Relaxed crystal structures

LiY11W12O48 (Cm), relaxed in r2SCAN+U:
{"group": "Cm", "cell": {"a": 9.707, "b": 19.67, "c": 9.706, "beta": 92.48}, "sites": [["Li", "2a", 0.987, 0, 1.0065], ["Y", "2a", 0.4841, 0, 0.4795], ["Y", "2a", 0.5147, 0, 0.0209], ["Y", "2a", 0.0175, 0, 0.5163], ["O", "2a", 0.8395, 0, 0.6629], ["O", "2a", 0.353, 0, 0.1795], ["O", "2a", 0.6627, 0, 0.8411], ["O", "2a", 0.1752, 0, 0.3549], ["O", "2a", 0.1529, 0, 0.8238], ["O", "2a", 0.6517, 0, 0.3227], ["O", "2a", 0.8248, 0, 0.1485], ["O", "2a", 0.3273, 0, 0.6525], ["W", "4b", 0.2461, 0.0825, 0.2487], ["W", "4b", 0.7504, 0.0828, 0.7527], ["W", "4b", 0.2496, 0.0804, 0.7531], ["W", "4b", 0.7535, 0.0817, 0.2455], ["O", "4b", 0.1105, 0.0712, 0.1144], ["O", "4b", 0.609, 0.0742, 0.6079], ["O", "4b", 0.889, 0.0805, 0.8856], ["O", "4b", 0.3867, 0.0919, 0.3933], ["O", "4b", 0.6079, 0.0933, 0.1113], ["O", "4b", 0.1133, 0.0935, 0.6104], ["O", "4b", 0.3897, 0.0766, 0.892], ["O", "4b", 0.8915, 0.0759, 0.3889], ["Y", "4b", 0.0106, 0.1567, 0.0115], ["Y", "4b", 0.5155, 0.1643, 0.508], ["Y", "4b", 0.4819, 0.1699, 0.9905], ["Y", "4b", 0.9873, 0.1676, 0.4822], ["O", "4b", 0.1755, 0.1681, 0.8492], ["O", "4b", 0.6741, 0.168, 0.3459], ["O", "4b", 0.8479, 0.1666, 0.1686], ["O", "4b", 0.35, 0.1699, 0.6757], ["O", "4b", 0.3279, 0.1655, 0.1522], ["O", "4b", 0.8293, 0.1578, 0.6536], ["O", "4b", 0.1511, 0.1676, 0.3279], ["O", "4b", 0.6521, 0.1547, 0.8332], ["W", "4b", 0.2481, 0.2502, 0.2473], ["W", "4b", 0.7527, 0.2532, 0.7506], ["O", "4b", 0.8876, 0.2363, 0.8894], ["O", "4b", 0.3899, 0.2419, 0.3876], ["O", "4b", 0.6103, 0.2471, 0.104], ["O", "4b", 0.1088, 0.2465, 0.6166]]}

Y11W12O45(BO3) (Cm), relaxed in r2SCAN+U:
{"group": "Cm", "cell": {"a": 9.726, "b": 19.803, "c": 9.54, "beta": 92.86}, "sites": [["B", "2a", 0.1387, 0, 1.005], ["Y", "2a", 0.4804, 0, 0.5013], ["Y", "2a", 0.5361, 0, 0.0173], ["Y", "2a", 0.0255, 0, 0.5138], ["O", "2a", 0.8487, 0, 0.6633], ["O", "2a", 0.3642, 0, 0.1766], ["O", "2a", 0.6726, 0, 0.8392], ["O", "2a", 0.1793, 0, 0.3418], ["O", "2a", 0.1544, 0, 0.8623], ["O", "2a", 0.6416, 0, 0.3303], ["O", "2a", 0.796, 0, 0.1433], ["O", "2a", 0.3046, 0, 0.6516], ["W", "4b", 0.2653, 0.0834, 0.252], ["W", "4b", 0.7593, 0.0809, 0.7497], ["W", "4b", 0.2491, 0.0875, 0.7562], ["W", "4b", 0.7424, 0.0809, 0.2513], ["O", "4b", 0.1344, 0.0603, 0.0786], ["O", "4b", 0.607, 0.0745, 0.608], ["O", "4b", 0.8858, 0.0934, 0.8887], ["O", "4b", 0.3926, 0.0939, 0.3942], ["O", "4b", 0.6038, 0.0977, 0.1113], ["O", "4b", 0.1005, 0.0926, 0.6214], ["O", "4b", 0.3918, 0.0723, 0.892], ["O", "4b", 0.8901, 0.0726, 0.3855], ["Y", "4b", 0.0183, 0.1571, 0.026], ["Y", "4b", 0.5283, 0.1685, 0.5284], ["Y", "4b", 0.4796, 0.1694, 0.9746], ["Y", "4b", 0.9764, 0.1671, 0.4746], ["O", "4b", 0.1804, 0.1696, 0.8586], ["O", "4b", 0.6743, 0.1689, 0.3514], ["O", "4b", 0.8472, 0.1678, 0.1776], ["O", "4b", 0.352, 0.165, 0.6817], ["O", "4b", 0.3254, 0.1656, 0.1459], ["O", "4b", 0.819, 0.1669, 0.64], ["O", "4b", 0.1385, 0.1583, 0.3038], ["O", "4b", 0.6451, 0.1675, 0.8154], ["W", "4b", 0.2481, 0.2509, 0.2458], ["W", "4b", 0.7506, 0.2472, 0.7516], ["O", "4b", 0.8932, 0.2351, 0.8882], ["O", "4b", 0.3827, 0.2366, 0.3928], ["O", "4b", 0.6068, 0.244, 0.1059], ["O", "4b", 0.1148, 0.2354, 0.6051]]}

Y11BeW12O48 (P1), relaxed in r2SCAN+U:
{"group": "P1", "cell": {"a": 9.566, "b": 11.003, "c": 9.698, "alpha": 91.38, "beta": 93.36, "gamma": 64.34}, "sites": [["Be", "1a", 1.001, -0.0011, 1.1273], ["Y", "1a", 0.4876, 0, 0.48], ["Y", "1a", 0.515, 0.0003, 0.0238], ["Y", "1a", 0.0297, -0.0005, 0.5278], ["Y", "1a", 0.861, 0.3157, 0.0156], ["Y", "1a", 0.1734, 0.6838, 0.016], ["Y", "1a", 0.355, 0.333, 0.5257], ["Y", "1a", 0.6912, 0.6674, 0.5282], ["Y", "1a", 0.3064, 0.3382, 0.9768], ["Y", "1a", 0.6428, 0.6621, 0.9783], ["Y", "1a", 0.8105, 0.3343, 0.4747], ["Y", "1a", 0.1417, 0.6641, 0.4796], ["W", "1a", 0.1667, 0.1667, 0.2553], ["W", "1a", 0.3337, 0.832, 0.2567], ["W", "1a", 0.6747, 0.1614, 0.7491], ["W", "1a", 0.8267, 0.835, 0.7599], ["W", "1a", 0.1657, 0.1626, 0.7505], ["W", "1a", 0.3322, 0.837, 0.7476], ["W", "1a", 0.6683, 0.1696, 0.2476], ["W", "1a", 0.8364, 0.8317, 0.2491], ["W", "1a", -0.0037, 0.4994, 0.2472], ["W", "1a", 0.4952, 0.5013, 0.2502], ["W", "1a", 0.4936, 0.502, 0.7559], ["W", "1a", -0.001, 0.4989, 0.7492], ["O", "1a", 0.8363, 0.0252, 0.6689], ["O", "1a", 0.3457, 0.001, 0.1787], ["O", "1a", 0.6642, -0.0031, 0.8445], ["O", "1a", 0.1809, -0.0018, 0.3604], ["O", "1a", 0.1394, 0.0075, 0.8042], ["O", "1a", 0.6451, 0.0011, 0.3096], ["O", "1a", 0.8424, -0.0019, 0.1552], ["O", "1a", 0.3308, -0.0111, 0.6442], ["O", "1a", 0.0224, 0.1311, 0.1307], ["O", "1a", 0.1551, 0.8673, 0.1299], ["O", "1a", 0.518, 0.1467, 0.6238], ["O", "1a", 0.6974, 0.8567, 0.5936], ["O", "1a", 0.7674, 0.1846, 0.9061], ["O", "1a", 0.9893, 0.821, 0.8702], ["O", "1a", 0.2979, 0.1879, 0.3916], ["O", "1a", 0.4859, 0.8117, 0.3929], ["O", "1a", 0.5176, 0.1893, 0.1051], ["O", "1a", 0.7072, 0.8112, 0.1049], ["O", "1a", 0.0284, 0.1933, 0.5936], ["O", "1a", 0.1983, 0.8048, 0.6165], ["O", "1a", 0.3254, 0.1462, 0.8825], ["O", "1a", 0.448, 0.8539, 0.9039], ["O", "1a", 0.82, 0.1428, 0.3909], ["O", "1a", 0.9621, 0.8552, 0.3943], ["O", "1a", 0.0158, 0.3209, 0.8515], ["O", "1a", 0.3475, 0.6557, 0.8538], ["O", "1a", 0.5144, 0.3322, 0.3524], ["O", "1a", 0.8471, 0.6634, 0.3501], ["O", "1a", 0.6843, 0.3373, 0.1789], ["O", "1a", 0.0183, 0.6666, 0.1772], ["O", "1a", 0.1801, 0.3488, 0.6807], ["O", "1a", 0.518, 0.6733, 0.6846], ["O", "1a", 0.1493, 0.3232, 0.1416], ["O", "1a", 0.4756, 0.6734, 0.1449], ["O", "1a", 0.6681, 0.3086, 0.6487], ["O", "1a", 0.9864, 0.6555, 0.6459], ["O", "1a", 0.9803, 0.3346, 0.324], ["O", "1a", 0.313, 0.6676, 0.3261], ["O", "1a", 0.4699, 0.3419, 0.8185], ["O", "1a", 0.8001, 0.6796, 0.8206], ["O", "1a", 0.6628, 0.4708, 0.8811], ["O", "1a", 0.1097, 0.5279, 0.9035], ["O", "1a", 0.1558, 0.4738, 0.3828], ["O", "1a", 0.6295, 0.5263, 0.3869], ["O", "1a", 0.3613, 0.4861, 0.109], ["O", "1a", 0.8471, 0.5136, 0.1059], ["O", "1a", 0.854, 0.476, 0.6232], ["O", "1a", 0.3646, 0.5198, 0.5967]]}

Y11W12SiO48 (P1), relaxed in r2SCAN+U:
{"group": "P1", "cell": {"a": 9.618, "b": 11.081, "c": 9.694, "alpha": 91.4, "beta": 93.08, "gamma": 64.32}, "sites": [["Si", "1a", 0.1797, -0.0009, 0.0335], ["Y", "1a", 0.4805, 0.0013, 0.5007], ["Y", "1a", 0.5463, 0.0002, 0.0148], ["Y", "1a", 0.0328, -0.0004, 0.515], ["Y", "1a", 0.857, 0.3216, 0.0165], ["Y", "1a", 0.1772, 0.6786, 0.0143], ["Y", "1a", 0.3598, 0.3343, 0.5181], ["Y", "1a", 0.7033, 0.6629, 0.5226], ["Y", "1a", 0.3121, 0.3371, 0.9842], ["Y", "1a", 0.6465, 0.6629, 0.9836], ["Y", "1a", 0.8087, 0.3327, 0.4827], ["Y", "1a", 0.139, 0.6674, 0.4861], ["W", "1a", 0.1659, 0.1796, 0.2616], ["W", "1a", 0.3505, 0.8199, 0.2647], ["W", "1a", 0.6783, 0.1625, 0.7496], ["W", "1a", 0.8382, 0.8402, 0.7495], ["W", "1a", 0.1694, 0.176, 0.7521], ["W", "1a", 0.3462, 0.8231, 0.7525], ["W", "1a", 0.6695, 0.1578, 0.2526], ["W", "1a", 0.8298, 0.8382, 0.2513], ["W", "1a", 0.9995, 0.5066, 0.245], ["W", "1a", 0.5083, 0.4902, 0.2479], ["W", "1a", 0.5033, 0.4931, 0.7515], ["W", "1a", 0.9958, 0.5059, 0.7547], ["O", "1a", 0.8475, -0.0014, 0.661], ["O", "1a", 0.3302, 0.0008, 0.1308], ["O", "1a", 0.6759, 0.0024, 0.8404], ["O", "1a", 0.2017, 0.989, 0.355], ["O", "1a", 0.1717, -0.0036, 0.8665], ["O", "1a", 0.6523, -0.0009, 0.3357], ["O", "1a", 0.7945, -0.0004, 0.1399], ["O", "1a", 0.3078, 0.0004, 0.6514], ["O", "1a", 0.0459, 0.1331, 0.0956], ["O", "1a", 0.1898, 0.8617, 0.1008], ["O", "1a", 0.5284, 0.1515, 0.614], ["O", "1a", 0.674, 0.8483, 0.6196], ["O", "1a", 0.8011, 0.1881, 0.8794], ["O", "1a", 0.9823, 0.8127, 0.8845], ["O", "1a", 0.3217, 0.1812, 0.3886], ["O", "1a", 0.5085, 0.816, 0.3762], ["O", "1a", 0.5058, 0.1923, 0.1197], ["O", "1a", 0.6961, 0.8086, 0.1188], ["O", "1a", 0.0079, 0.183, 0.6277], ["O", "1a", 0.1909, 0.8169, 0.6289], ["O", "1a", 0.3266, 0.1473, 0.8894], ["O", "1a", 0.4767, 0.8532, 0.8866], ["O", "1a", 0.8304, 0.1445, 0.3801], ["O", "1a", 0.974, 0.8551, 0.3806], ["O", "1a", 0.0195, 0.3386, 0.8589], ["O", "1a", 0.3593, 0.6629, 0.8595], ["O", "1a", 0.5221, 0.332, 0.3564], ["O", "1a", 0.8518, 0.6693, 0.355], ["O", "1a", 0.6813, 0.3334, 0.1716], ["O", "1a", 0.0147, 0.6673, 0.1701], ["O", "1a", 0.1866, 0.3284, 0.6739], ["O", "1a", 0.5158, 0.6696, 0.6712], ["O", "1a", 0.1505, 0.3442, 0.1481], ["O", "1a", 0.4887, 0.6618, 0.1501], ["O", "1a", 0.6483, 0.3348, 0.6414], ["O", "1a", 0.9767, 0.6682, 0.6414], ["O", "1a", 0.9832, 0.3302, 0.3234], ["O", "1a", 0.3135, 0.6763, 0.3307], ["O", "1a", 0.4848, 0.3357, 0.827], ["O", "1a", 0.82, 0.6607, 0.8281], ["O", "1a", 0.663, 0.4763, 0.8816], ["O", "1a", 0.1425, 0.5232, 0.8792], ["O", "1a", 0.1501, 0.4805, 0.3911], ["O", "1a", 0.6305, 0.5232, 0.3903], ["O", "1a", 0.3572, 0.4892, 0.1188], ["O", "1a", 0.8424, 0.5147, 0.1172], ["O", "1a", 0.8757, 0.4721, 0.6109], ["O", "1a", 0.3453, 0.5258, 0.613]]}

Y11W12SiO48 (P1), relaxed in HSE06:
{"group": "P1", "cell": {"a": 9.783, "b": 11.04, "c": 9.653, "alpha": 91.04, "beta": 92.16, "gamma": 63.69}, "sites": [["Si", "1a", 0.1807, -0.0016, 0.0347], ["Y", "1a", 0.4962, 0.0021, 0.5111], ["Y", "1a", 0.5328, 0.0004, 0.0061], ["Y", "1a", 0.0162, 0.0002, 0.5069], ["Y", "1a", 0.8513, 0.3168, 0.0089], ["Y", "1a", 0.1663, 0.6832, 0.0069], ["Y", "1a", 0.3452, 0.3348, 0.5042], ["Y", "1a", 0.6901, 0.6629, 0.5112], ["Y", "1a", 0.3202, 0.3397, 0.9949], ["Y", "1a", 0.6581, 0.6608, 0.9946], ["Y", "1a", 0.8216, 0.3329, 0.4941], ["Y", "1a", 0.1523, 0.6674, 0.4989], ["W", "1a", 0.1645, 0.1769, 0.2639], ["W", "1a", 0.3467, 0.8222, 0.267], ["W", "1a", 0.6748, 0.1643, 0.7496], ["W", "1a", 0.8378, 0.8379, 0.7495], ["W", "1a", 0.1727, 0.1741, 0.7506], ["W", "1a", 0.3483, 0.8217, 0.7523], ["W", "1a", 0.6696, 0.1581, 0.252], ["W", "1a", 0.8303, 0.8376, 0.2515], ["W", "1a", 0.9995, 0.5067, 0.2449], ["W", "1a", 0.5079, 0.4903, 0.2472], ["W", "1a", 0.504, 0.4915, 0.753], ["W", "1a", 0.9959, 0.5051, 0.7566], ["O", "1a", 0.8403, -0.0033, 0.6575], ["O", "1a", 0.3266, 0.0003, 0.132], ["O", "1a", 0.6651, 0.0044, 0.8341], ["O", "1a", 0.1858, 0.9894, 0.3479], ["O", "1a", 0.1768, -0.0042, 0.8674], ["O", "1a", 0.6582, -0.0016, 0.3391], ["O", "1a", 0.8088, 0.0001, 0.1517], ["O", "1a", 0.3242, 0.0011, 0.6621], ["O", "1a", 0.0473, 0.1357, 0.0958], ["O", "1a", 0.1946, 0.8575, 0.0992], ["O", "1a", 0.5283, 0.1652, 0.6089], ["O", "1a", 0.6825, 0.837, 0.6195], ["O", "1a", 0.8014, 0.1792, 0.8772], ["O", "1a", 0.9669, 0.8223, 0.8895], ["O", "1a", 0.3193, 0.1688, 0.3907], ["O", "1a", 0.4939, 0.8275, 0.3809], ["O", "1a", 0.5139, 0.1836, 0.1178], ["O", "1a", 0.6969, 0.8177, 0.1158], ["O", "1a", 0.0197, 0.1728, 0.6264], ["O", "1a", 0.1936, 0.8286, 0.6261], ["O", "1a", 0.3154, 0.1574, 0.8943], ["O", "1a", 0.4766, 0.8436, 0.8898], ["O", "1a", 0.8164, 0.156, 0.3848], ["O", "1a", 0.9731, 0.8437, 0.3839], ["O", "1a", 0.0083, 0.3393, 0.8509], ["O", "1a", 0.3461, 0.6641, 0.8504], ["O", "1a", 0.5067, 0.3346, 0.3457], ["O", "1a", 0.8381, 0.6688, 0.3451], ["O", "1a", 0.6754, 0.3326, 0.1667], ["O", "1a", 0.009, 0.6662, 0.1653], ["O", "1a", 0.1825, 0.3272, 0.6694], ["O", "1a", 0.5118, 0.6672, 0.6681], ["O", "1a", 0.1604, 0.3426, 0.1586], ["O", "1a", 0.4961, 0.6637, 0.1573], ["O", "1a", 0.6598, 0.336, 0.6499], ["O", "1a", 0.9885, 0.6701, 0.6514], ["O", "1a", 0.9888, 0.329, 0.3292], ["O", "1a", 0.3172, 0.6768, 0.3357], ["O", "1a", 0.4908, 0.3337, 0.8334], ["O", "1a", 0.8254, 0.659, 0.8333], ["O", "1a", 0.6522, 0.4834, 0.8864], ["O", "1a", 0.1411, 0.5165, 0.8815], ["O", "1a", 0.1385, 0.493, 0.3935], ["O", "1a", 0.6312, 0.5129, 0.3908], ["O", "1a", 0.3566, 0.5005, 0.1171], ["O", "1a", 0.853, 0.5034, 0.1162], ["O", "1a", 0.8759, 0.4833, 0.6081], ["O", "1a", 0.3547, 0.5137, 0.6129]]}

Y11GeW12O48 (P1), relaxed in r2SCAN+U:
{"group": "P1", "cell": {"a": 9.597, "b": 11.085, "c": 9.738, "alpha": 91.38, "beta": 92.98, "gamma": 64.38}, "sites": [["Ge", "1a", 0.1788, 0, 0.0267], ["Y", "1a", 0.4844, 0.0012, 0.4992], ["Y", "1a", 0.5456, 0.0002, 0.0163], ["Y", "1a", 0.0298, -0.0004, 0.5149], ["Y", "1a", 0.8548, 0.3242, 0.0146], ["Y", "1a", 0.1772, 0.6761, 0.0126], ["Y", "1a", 0.361, 0.3344, 0.5174], ["Y", "1a", 0.7042, 0.6627, 0.5217], ["Y", "1a", 0.3109, 0.3358, 0.9846], ["Y", "1a", 0.6441, 0.6643, 0.9843], ["Y", "1a", 0.8077, 0.3331, 0.4822], ["Y", "1a", 0.1379, 0.6669, 0.4856], ["W", "1a", 0.1653, 0.1802, 0.2646], ["W", "1a", 0.3499, 0.8196, 0.2677], ["W", "1a", 0.6776, 0.1629, 0.7509], ["W", "1a", 0.8376, 0.8401, 0.7505], ["W", "1a", 0.1698, 0.1757, 0.7481], ["W", "1a", 0.3465, 0.8226, 0.7488], ["W", "1a", 0.6705, 0.1583, 0.2512], ["W", "1a", 0.8313, 0.8379, 0.2495], ["W", "1a", 0.9994, 0.5063, 0.2455], ["W", "1a", 0.508, 0.4908, 0.248], ["W", "1a", 0.5023, 0.493, 0.7515], ["W", "1a", 0.9947, 0.5057, 0.7549], ["O", "1a", 0.8472, -0.0023, 0.6621], ["O", "1a", 0.3352, 0.0016, 0.1406], ["O", "1a", 0.6738, 0.0033, 0.8409], ["O", "1a", 0.2001, 0.9884, 0.3566], ["O", "1a", 0.161, -0.0031, 0.8492], ["O", "1a", 0.6526, -0.0004, 0.3334], ["O", "1a", 0.797, -0.0007, 0.1397], ["O", "1a", 0.3128, 0.0005, 0.651], ["O", "1a", 0.0383, 0.1398, 0.1023], ["O", "1a", 0.1928, 0.8543, 0.1057], ["O", "1a", 0.5306, 0.1518, 0.613], ["O", "1a", 0.6735, 0.8475, 0.6214], ["O", "1a", 0.8037, 0.1878, 0.8773], ["O", "1a", 0.9812, 0.8131, 0.8854], ["O", "1a", 0.3205, 0.1814, 0.3922], ["O", "1a", 0.5091, 0.8155, 0.3782], ["O", "1a", 0.5072, 0.1922, 0.1182], ["O", "1a", 0.6964, 0.8087, 0.1184], ["O", "1a", 0.0091, 0.1836, 0.6241], ["O", "1a", 0.1932, 0.8163, 0.6248], ["O", "1a", 0.3197, 0.1453, 0.8939], ["O", "1a", 0.4681, 0.8554, 0.891], ["O", "1a", 0.8304, 0.1448, 0.3796], ["O", "1a", 0.9732, 0.8549, 0.3809], ["O", "1a", 0.0182, 0.3384, 0.8564], ["O", "1a", 0.3571, 0.6639, 0.8573], ["O", "1a", 0.5233, 0.3311, 0.3559], ["O", "1a", 0.8528, 0.6692, 0.3549], ["O", "1a", 0.6818, 0.334, 0.1715], ["O", "1a", 0.015, 0.6676, 0.1701], ["O", "1a", 0.1888, 0.3283, 0.6744], ["O", "1a", 0.518, 0.6683, 0.6719], ["O", "1a", 0.1511, 0.3431, 0.1497], ["O", "1a", 0.491, 0.6609, 0.1529], ["O", "1a", 0.648, 0.3355, 0.6425], ["O", "1a", 0.9762, 0.6689, 0.6426], ["O", "1a", 0.9827, 0.3333, 0.3258], ["O", "1a", 0.3152, 0.6743, 0.3329], ["O", "1a", 0.485, 0.3346, 0.8277], ["O", "1a", 0.8197, 0.66, 0.8292], ["O", "1a", 0.6602, 0.478, 0.8825], ["O", "1a", 0.1428, 0.5214, 0.8789], ["O", "1a", 0.1519, 0.4806, 0.3896], ["O", "1a", 0.6308, 0.5226, 0.3907], ["O", "1a", 0.3578, 0.4883, 0.1188], ["O", "1a", 0.8432, 0.5157, 0.1163], ["O", "1a", 0.8762, 0.4722, 0.6106], ["O", "1a", 0.3443, 0.5259, 0.614]]}

Y11AlW12O48 (Cm), relaxed in r2SCAN+U:
{"group": "Cm", "cell": {"a": 9.684, "b": 19.859, "c": 9.7, "beta": 92.58}, "sites": [["Al", "2a", 0.192, 0, 0.0245], ["Y", "2a", 0.4905, 0, 0.5003], ["Y", "2a", 0.5435, 0, 0.0178], ["Y", "2a", 0.0245, 0, 0.5142], ["O", "2a", 0.8452, 0, 0.6614], ["O", "2a", 0.3425, 0, 0.1466], ["O", "2a", 0.6711, 0, 0.8384], ["O", "2a", 0.1881, 0, 0.3517], ["O", "2a", 0.165, 0, 0.8459], ["O", "2a", 0.651, 0, 0.3319], ["O", "2a", 0.8002, 0, 0.1417], ["O", "2a", 0.3204, 0, 0.6513], ["W", "4b", 0.2591, 0.0883, 0.261], ["W", "4b", 0.758, 0.0813, 0.7507], ["W", "4b", 0.2558, 0.0859, 0.7511], ["W", "4b", 0.7497, 0.0806, 0.2504], ["O", "4b", 0.1276, 0.072, 0.1041], ["O", "4b", 0.6058, 0.0769, 0.6124], ["O", "4b", 0.8888, 0.0916, 0.8842], ["O", "4b", 0.4081, 0.0903, 0.3829], ["O", "4b", 0.6055, 0.0963, 0.1165], ["O", "4b", 0.1059, 0.0912, 0.6209], ["O", "4b", 0.3927, 0.0733, 0.896], ["O", "4b", 0.8979, 0.0734, 0.3826], ["Y", "4b", 0.0144, 0.159, 0.0142], ["Y", "4b", 0.5274, 0.1686, 0.5209], ["Y", "4b", 0.4823, 0.1687, 0.9837], ["Y", "4b", 0.9775, 0.1666, 0.4849], ["O", "4b", 0.1828, 0.1679, 0.8552], ["O", "4b", 0.6818, 0.1666, 0.3532], ["O", "4b", 0.849, 0.1669, 0.1729], ["O", "4b", 0.3533, 0.1651, 0.6763], ["O", "4b", 0.3284, 0.1685, 0.1546], ["O", "4b", 0.8195, 0.1671, 0.645], ["O", "4b", 0.1527, 0.1632, 0.3289], ["O", "4b", 0.6508, 0.1683, 0.826], ["W", "4b", 0.252, 0.2531, 0.2482], ["W", "4b", 0.7502, 0.2481, 0.7532], ["O", "4b", 0.897, 0.2386, 0.8853], ["O", "4b", 0.3903, 0.2398, 0.3916], ["O", "4b", 0.6064, 0.2456, 0.1147], ["O", "4b", 0.1127, 0.2374, 0.6105]]}

Y11GaW12O48 (Cm), relaxed in r2SCAN+U:
{"group": "Cm", "cell": {"a": 9.666, "b": 19.874, "c": 9.731, "beta": 92.54}, "sites": [["Ga", "2a", 0.1826, 0, 0.0211], ["Y", "2a", 0.4926, 0, 0.4991], ["Y", "2a", 0.5392, 0, 0.0178], ["Y", "2a", 0.0225, 0, 0.5154], ["O", "2a", 0.8432, 0, 0.6618], ["O", "2a", 0.3411, 0, 0.1501], ["O", "2a", 0.6704, 0, 0.84], ["O", "2a", 0.1871, 0, 0.354], ["O", "2a", 0.1609, 0, 0.8372], ["O", "2a", 0.6517, 0, 0.33], ["O", "2a", 0.8041, 0, 0.1424], ["O", "2a", 0.3224, 0, 0.65], ["W", "4b", 0.2577, 0.0884, 0.2636], ["W", "4b", 0.7567, 0.0813, 0.752], ["W", "4b", 0.2571, 0.0864, 0.748], ["W", "4b", 0.7512, 0.0805, 0.2488], ["O", "4b", 0.1206, 0.0741, 0.1113], ["O", "4b", 0.6051, 0.0772, 0.6133], ["O", "4b", 0.8907, 0.0913, 0.8822], ["O", "4b", 0.408, 0.0903, 0.3836], ["O", "4b", 0.6055, 0.0957, 0.1161], ["O", "4b", 0.1064, 0.0914, 0.6191], ["O", "4b", 0.3917, 0.0734, 0.8943], ["O", "4b", 0.8974, 0.0736, 0.383], ["Y", "4b", 0.0136, 0.16, 0.012], ["Y", "4b", 0.5282, 0.1686, 0.5193], ["Y", "4b", 0.4815, 0.1683, 0.9851], ["Y", "4b", 0.9766, 0.1666, 0.4853], ["O", "4b", 0.183, 0.1675, 0.8539], ["O", "4b", 0.6826, 0.1666, 0.3525], ["O", "4b", 0.8489, 0.1669, 0.1716], ["O", "4b", 0.353, 0.1658, 0.6741], ["O", "4b", 0.3277, 0.168, 0.1555], ["O", "4b", 0.8181, 0.1671, 0.6454], ["O", "4b", 0.1539, 0.1642, 0.3319], ["O", "4b", 0.651, 0.1682, 0.8279], ["W", "4b", 0.252, 0.253, 0.2483], ["W", "4b", 0.7494, 0.248, 0.753], ["O", "4b", 0.8967, 0.2395, 0.8848], ["O", "4b", 0.3917, 0.2401, 0.3901], ["O", "4b", 0.6064, 0.2455, 0.1148], ["O", "4b", 0.111, 0.2376, 0.6119]]}

Y11GaW12O48 (Cm), relaxed in r2SCAN+U:
{"group": "Cm", "cell": {"a": 9.576, "b": 19.846, "c": 9.567, "beta": 92.94}, "sites": [["Ga", "2a", -0.0086, 0, -0.0075], ["Y", "2a", 0.4783, 0, 0.4783], ["Y", "2a", 0.5243, 0, 0.0249], ["Y", "2a", 0.0246, 0, 0.5243], ["O", "2a", 0.8451, 0, 0.6671], ["O", "2a", 0.353, 0, 0.1789], ["O", "2a", 0.6672, 0, 0.8449], ["O", "2a", 0.1782, 0, 0.3531], ["O", "2a", 0.1367, 0, 0.8321], ["O", "2a", 0.6472, 0, 0.3084], ["O", "2a", 0.8321, 0, 0.1364], ["O", "2a", 0.3098, 0, 0.6485], ["W", "4b", 0.2474, 0.0826, 0.2478], ["W", "4b", 0.7529, 0.0812, 0.7526], ["W", "4b", 0.2435, 0.0831, 0.7559], ["W", "4b", 0.7548, 0.0832, 0.2428], ["O", "4b", 0.105, 0.0664, 0.105], ["O", "4b", 0.6094, 0.0719, 0.6088], ["O", "4b", 0.8975, 0.0788, 0.8974], ["O", "4b", 0.3885, 0.0943, 0.3893], ["O", "4b", 0.6119, 0.0964, 0.1039], ["O", "4b", 0.1055, 0.0964, 0.6119], ["O", "4b", 0.3859, 0.0712, 0.8949], ["O", "4b", 0.8938, 0.0714, 0.386], ["Y", "4b", 0.0209, 0.1624, 0.0213], ["Y", "4b", 0.5221, 0.1657, 0.522], ["Y", "4b", 0.475, 0.1677, 0.9724], ["Y", "4b", 0.973, 0.1672, 0.475], ["O", "4b", 0.1778, 0.1688, 0.8551], ["O", "4b", 0.6823, 0.1657, 0.3524], ["O", "4b", 0.8529, 0.1686, 0.1758], ["O", "4b", 0.3554, 0.1661, 0.6859], ["O", "4b", 0.3156, 0.1654, 0.1425], ["O", "4b", 0.825, 0.1648, 0.6503], ["O", "4b", 0.1417, 0.1651, 0.3162], ["O", "4b", 0.6505, 0.1652, 0.8234], ["W", "4b", 0.2467, 0.2495, 0.2472], ["W", "4b", 0.7504, 0.2492, 0.75], ["O", "4b", 0.8918, 0.2356, 0.8908], ["O", "4b", 0.3876, 0.2368, 0.3897], ["O", "4b", 0.6041, 0.24, 0.1081], ["O", "4b", 0.1116, 0.2395, 0.6064]]}
